Relaxed structures from a DFT study of SiF3I adsorbed on Si-terminated tetragonal MoSi2(112)

They can include metastable forms and reference structures, such as a clean host or a free molecule. Learned potentials proposed many of the starting structures, and made any amorphous part.

A slab (F3IMo24Si61), relaxed in rev-vdW-DF2 with the first 48 atoms held:
89
Lattice="12.8556 0 0 -3.222 9.6417 0 0 0 27.5" pbc="T T F"
Si 3.178 3.18 6
Si 9.606 3.18 6
Si -0.039 6.394 6
Si 6.389 6.394 6
Si 3.172 9.608 6
Si 9.6 9.608 6
Si 5.609 2.397 6.673
Si 12.036 2.397 6.673
Si 2.392 5.611 6.673
Si 8.82 5.611 6.673
Si -0.825 8.825 6.673
Si 5.603 8.825 6.673
Mo 1.581 1.583 7.321
Mo 8.009 1.583 7.321
Mo 4.793 4.797 7.321
Mo 11.22 4.797 7.321
Mo 1.576 8.011 7.321
Mo 8.004 8.011 7.321
Si 3.982 0.769 7.968
Si 10.41 0.769 7.968
Si 0.765 3.983 7.968
Si 7.193 3.983 7.968
Si 3.977 7.197 7.968
Si 10.404 7.197 7.968
Si 3.196 3.199 8.641
Si 9.624 3.199 8.641
Si -0.02 6.413 8.641
Si 6.407 6.413 8.641
Si 3.191 9.627 8.641
Si 9.619 9.627 8.641
Mo 5.597 2.385 9.289
Mo 12.024 2.385 9.289
Mo 2.38 5.599 9.289
Mo 8.808 5.599 9.289
Mo -0.836 8.813 9.289
Mo 5.591 8.813 9.289
Si 1.57 1.571 9.937
Si 7.997 1.571 9.937
Si 4.781 4.785 9.937
Si 11.209 4.785 9.937
Si 1.564 7.999 9.937
Si 7.992 7.999 9.937
Si 4 0.787 10.609
Si 10.428 0.787 10.609
Si 0.784 4.001 10.609
Si 7.212 4.001 10.609
Si 3.995 7.215 10.609
Si 10.423 7.215 10.609
Mo 3.188 3.189 11.262
Mo 9.617 3.19 11.262
Mo -0.028 6.403 11.262
Mo 6.4 6.403 11.262
Mo 3.182 9.617 11.26
Mo 9.612 9.617 11.262
Si 12.037 2.404 11.848
Si 5.602 8.834 11.844
Si 5.611 2.402 11.852
Si 2.392 5.618 11.85
Si 8.82 5.617 11.853
Si -0.824 8.831 11.851
Si 1.592 1.571 12.73
Si 8.017 1.572 12.74
Si 4.802 4.785 12.73
Si 11.231 4.787 12.728
Si 1.586 8.001 12.733
Si 8.015 7.998 12.729
Mo 4.024 0.809 13.168
Mo 10.454 0.808 13.161
Mo 0.808 4.022 13.167
Mo 7.236 4.022 13.166
Mo -2.409 7.235 13.168
Mo 4.019 7.236 13.167
Si 3.22 3.155 13.859
Si 9.651 3.151 13.859
Si 0.005 6.368 13.859
Si 6.433 6.364 13.861
Si 3.218 9.586 13.858
Si 9.642 9.58 13.861
Si -0.613 2.306 14.321
Si 5.8 2.318 14.334
Si 2.595 5.526 14.328
Si 9.029 5.518 14.334
Si -0.62 8.738 14.329
Si 5.815 8.731 14.312
I 8.278 1.981 17.3
F 11.445 0.964 17.38
F 6.56 8.674 17.655
Si 10.065 0.545 18.039
F 10.243 0.616 19.61

A slab (F3IMo24Si61), relaxed in rev-vdW-DF2 with the first 48 atoms held:
89
Lattice="12.8556 0 0 -3.222 9.6417 0 0 0 27.5" pbc="T T F"
Si 3.178 3.18 6
Si 9.606 3.18 6
Si -0.039 6.394 6
Si 6.389 6.394 6
Si 3.172 9.608 6
Si 9.6 9.608 6
Si 5.609 2.397 6.673
Si 12.036 2.397 6.673
Si 2.392 5.611 6.673
Si 8.82 5.611 6.673
Si -0.825 8.825 6.673
Si 5.603 8.825 6.673
Mo 1.581 1.583 7.321
Mo 8.009 1.583 7.321
Mo 4.793 4.797 7.321
Mo 11.22 4.797 7.321
Mo 1.576 8.011 7.321
Mo 8.004 8.011 7.321
Si 3.982 0.769 7.968
Si 10.41 0.769 7.968
Si 0.765 3.983 7.968
Si 7.193 3.983 7.968
Si 3.977 7.197 7.968
Si 10.404 7.197 7.968
Si 3.196 3.199 8.641
Si 9.624 3.199 8.641
Si -0.02 6.413 8.641
Si 6.407 6.413 8.641
Si 3.191 9.627 8.641
Si 9.619 9.627 8.641
Mo 5.597 2.385 9.289
Mo 12.024 2.385 9.289
Mo 2.38 5.599 9.289
Mo 8.808 5.599 9.289
Mo -0.836 8.813 9.289
Mo 5.591 8.813 9.289
Si 1.57 1.571 9.937
Si 7.997 1.571 9.937
Si 4.781 4.785 9.937
Si 11.209 4.785 9.937
Si 1.564 7.999 9.937
Si 7.992 7.999 9.937
Si 4 0.787 10.609
Si 10.428 0.787 10.609
Si 0.784 4.001 10.609
Si 7.212 4.001 10.609
Si 3.995 7.215 10.609
Si 10.423 7.215 10.609
Mo 3.188 3.19 11.262
Mo 9.617 3.189 11.262
Mo -0.028 6.404 11.262
Mo 6.399 6.404 11.261
Mo 3.183 9.616 11.261
Mo 9.611 9.617 11.261
Si 5.609 2.404 11.844
Si 8.82 5.619 11.848
Si 12.037 2.402 11.853
Si 2.392 5.618 11.851
Si -0.825 8.832 11.85
Si 5.603 8.832 11.854
Si 1.59 1.572 12.733
Si 8.02 1.571 12.735
Si 4.801 4.786 12.73
Si 11.231 4.786 12.728
Si 1.586 8 12.731
Si 8.013 8 12.732
Mo 4.024 0.808 13.167
Mo 10.453 0.808 13.167
Mo 0.807 4.022 13.168
Mo 7.235 4.024 13.161
Mo -2.409 7.236 13.167
Mo 4.019 7.236 13.169
Si 3.22 3.152 13.861
Si 9.647 3.154 13.859
Si 0.004 6.367 13.86
Si 6.433 6.365 13.859
Si 3.218 9.581 13.859
Si 9.645 9.583 13.858
Si -0.62 2.312 14.333
Si 5.816 2.308 14.311
Si 2.6 5.52 14.33
Si 9.024 5.522 14.324
Si -0.615 8.733 14.327
Si 5.815 8.729 14.335
I 8.441 1.783 17.275
F 7.435 4.951 17.39
F 5.495 3.292 17.641
Si 7.007 3.565 18.032
F 7.075 3.724 19.606

A slab (F3IMo24Si61), relaxed in rev-vdW-DF2 with the first 48 atoms held:
89
Lattice="12.8556 0 0 -3.222 9.6417 0 0 0 27.5" pbc="T T F"
Si 3.178 3.18 6
Si 9.606 3.18 6
Si -0.039 6.394 6
Si 6.389 6.394 6
Si 3.172 9.608 6
Si 9.6 9.608 6
Si 5.609 2.397 6.673
Si 12.036 2.397 6.673
Si 2.392 5.611 6.673
Si 8.82 5.611 6.673
Si -0.825 8.825 6.673
Si 5.603 8.825 6.673
Mo 1.581 1.583 7.321
Mo 8.009 1.583 7.321
Mo 4.793 4.797 7.321
Mo 11.22 4.797 7.321
Mo 1.576 8.011 7.321
Mo 8.004 8.011 7.321
Si 3.982 0.769 7.968
Si 10.41 0.769 7.968
Si 0.765 3.983 7.968
Si 7.193 3.983 7.968
Si 3.977 7.197 7.968
Si 10.404 7.197 7.968
Si 3.196 3.199 8.641
Si 9.624 3.199 8.641
Si -0.02 6.413 8.641
Si 6.407 6.413 8.641
Si 3.191 9.627 8.641
Si 9.619 9.627 8.641
Mo 5.597 2.385 9.289
Mo 12.024 2.385 9.289
Mo 2.38 5.599 9.289
Mo 8.808 5.599 9.289
Mo -0.836 8.813 9.289
Mo 5.591 8.813 9.289
Si 1.57 1.571 9.937
Si 7.997 1.571 9.937
Si 4.781 4.785 9.937
Si 11.209 4.785 9.937
Si 1.564 7.999 9.937
Si 7.992 7.999 9.937
Si 4 0.787 10.609
Si 10.428 0.787 10.609
Si 0.784 4.001 10.609
Si 7.212 4.001 10.609
Si 3.995 7.215 10.609
Si 10.423 7.215 10.609
Mo 3.189 3.19 11.261
Mo 9.616 3.189 11.262
Mo -0.028 6.403 11.262
Mo 6.4 6.404 11.262
Mo 3.184 9.617 11.262
Mo 9.61 9.617 11.26
Si 5.609 2.404 11.847
Si -0.826 8.834 11.845
Si 12.039 2.402 11.852
Si 2.392 5.617 11.853
Si 8.82 5.618 11.85
Si 5.604 8.831 11.851
Si 1.589 1.572 12.74
Si 8.02 1.571 12.73
Si 4.803 4.787 12.729
Si 11.23 4.786 12.73
Si 1.587 7.998 12.73
Si 8.014 8.001 12.733
Mo 4.026 0.808 13.161
Mo 10.452 0.809 13.168
Mo 0.808 4.022 13.166
Mo 7.236 4.022 13.167
Mo -2.409 7.237 13.167
Mo 4.019 7.235 13.168
Si 3.223 3.151 13.859
Si 9.647 3.156 13.859
Si 0.005 6.365 13.861
Si 6.432 6.368 13.859
Si 3.214 9.58 13.861
Si 9.646 9.587 13.858
Si -0.63 2.319 14.334
Si 5.816 2.306 14.32
Si 2.6 5.518 14.334
Si 9.022 5.527 14.328
Si -0.614 8.732 14.313
Si 5.807 8.738 14.329
I 1.851 2.013 17.298
F 5.031 1.039 17.39
F 0.17 8.728 17.666
Si 3.654 0.603 18.046
F 3.827 0.681 19.618
